Relaxed structures: Zn0.125Cd0.875Te/Hg0.3125Mg0.6875S0.3125Te0.6875 on Zn0.25Cd0.75Te(001)

Each layer is strained to the substrate's lattice, and an alloy is one quasirandom cell.

Bulk Hg0.3125Mg0.6875S0.3125Te0.6875, strained in its (001) plane (5 Hg, 11 Mg, 5 S and 11 Te atoms), relaxed in r2SCAN+rVV10:
32
Lattice="9.0764 0 0 0 9.0764 0 0 0 11.8898" pbc="T T T"
Mg 9.05 4.537 0.379
Mg 4.541 4.761 0.586
Mg 4.766 8.855 0.594
Hg 8.985 9.029 0.617
Te 2.21 4.565 2.031
Te 6.853 4.648 2.044
S 6.778 9.036 2.022
Te 2.325 9.011 2.069
Hg 6.774 2.203 3.512
Mg 6.837 7.06 3.485
Mg 2.266 2.274 3.597
Mg 2.267 6.753 3.708
Te 4.532 2.325 5.222
Te 9.056 2.331 5.192
Te 9.01 6.722 5.156
Te 4.621 6.75 5.166
Hg 0.062 9.042 6.703
Hg 4.548 9.058 6.798
Mg 4.74 4.566 6.937
Mg 8.846 4.571 6.926
Te 2.241 4.581 8.303
S 6.808 4.649 8.317
Te 2.261 9.037 8.435
Te 6.87 8.997 8.372
Hg 6.868 2.376 9.714
Mg 2.065 2.297 9.879
Mg 6.821 6.61 9.867
Mg 2.253 6.777 10.037
S 9.024 6.722 11.069
S 4.595 6.799 11.094
Te 4.521 2.274 11.236
S 9.057 2.314 11.171

A superlattice of the two layers (20 Cd, 7 Hg, 17 Mg, 6 S, 42 Te and 4 Zn atoms), relaxed in r2SCAN:
96
Lattice="9.0764 0 0 0 9.0764 0 0 0 37.5111" pbc="T T T"
Cd 4.609 4.521 0.772
Cd 9.003 4.491 0.785
Cd 4.563 0.005 0.887
Zn 9.044 0.033 0.902
Te 2.166 0.019 2.374
Te 2.273 4.538 2.354
Te 6.898 0.122 2.476
Te 6.799 4.421 2.531
Cd 2.268 2.288 4.041
Cd 2.247 6.807 4.012
Cd 6.817 6.827 4.023
Zn 6.824 2.254 4.07
Te 4.64 2.268 5.587
Te 8.985 2.281 5.602
Te 4.528 6.806 5.66
Te 9.075 6.801 5.688
Cd 4.549 0.02 7.294
Cd 9.061 0.028 7.295
Cd 4.555 4.516 7.315
Cd 9.059 4.515 7.318
Te 2.265 0.007 8.94
Te 6.807 0 8.968
Te 2.26 4.538 8.97
Te 6.815 4.543 9.001
Cd 2.237 2.257 10.624
Cd 6.836 2.258 10.642
Cd 2.235 6.827 10.641
Cd 6.837 6.824 10.654
Te 4.531 2.282 12.239
Te 0.004 2.182 12.338
Te 4.539 6.793 12.27
Te 9.07 6.908 12.372
Cd 4.563 0.014 13.891
Zn 9.055 0.026 13.885
Cd 0.006 4.53 13.921
Cd 4.547 4.521 13.934
Te 2.165 0.008 15.383
Te 6.915 0.096 15.462
Te 6.817 4.434 15.595
Te 2.275 4.545 15.581
Cd 2.27 2.194 17.15
Zn 6.833 2.223 17.065
Cd 6.813 6.846 17.074
Cd 2.261 6.897 17.143
Te 4.686 2.176 18.628
Te 8.953 2.248 18.658
Te 9.051 6.812 18.77
Te 4.564 6.905 18.758
Mg 4.569 4.501 20.137
Mg 9.054 4.496 20.273
Mg 4.774 0.046 20.444
Hg 8.997 0.032 20.421
Te 2.31 4.494 21.753
Te 6.77 4.605 21.793
Te 2.352 0.027 21.908
S 6.767 0.016 21.876
Mg 6.778 7.043 23.22
Hg 6.766 2.222 23.362
Mg 2.306 6.748 23.384
Mg 2.268 2.317 23.463
Te 9.021 6.695 24.822
Te 4.602 6.722 24.934
Te 9.052 2.342 25.016
Te 4.529 2.338 25.069
Hg 0.067 8.98 26.42
Hg 4.53 9.022 26.559
Mg 4.749 4.579 26.733
Mg 8.864 4.609 26.672
Te 2.242 4.587 28.061
S 6.83 4.662 28.062
Te 6.874 8.979 28.114
Te 2.242 9.016 28.199
Hg 6.864 2.372 29.425
Mg 2.052 2.296 29.604
Mg 6.826 6.605 29.602
Mg 2.255 6.761 29.791
S 9.023 6.69 30.785
S 4.606 6.772 30.829
S 9.054 2.323 30.894
Te 4.516 2.292 30.963
Mg 9.058 4.531 31.995
Mg 4.551 4.759 32.233
Mg 4.784 8.853 32.16
Hg 8.975 9.01 32.165
Te 2.325 8.996 33.579
S 6.788 8.992 33.578
Te 2.192 4.616 33.684
Te 6.881 4.637 33.685
Mg 2.223 2.241 35.09
Hg 6.809 2.155 35.065
Mg 6.871 7.055 35.082
Mg 2.19 6.843 35.325
Te 4.496 2.219 36.662
Te 4.601 6.847 36.69
Te 0.003 2.111 36.76
Te 8.987 6.952 36.88
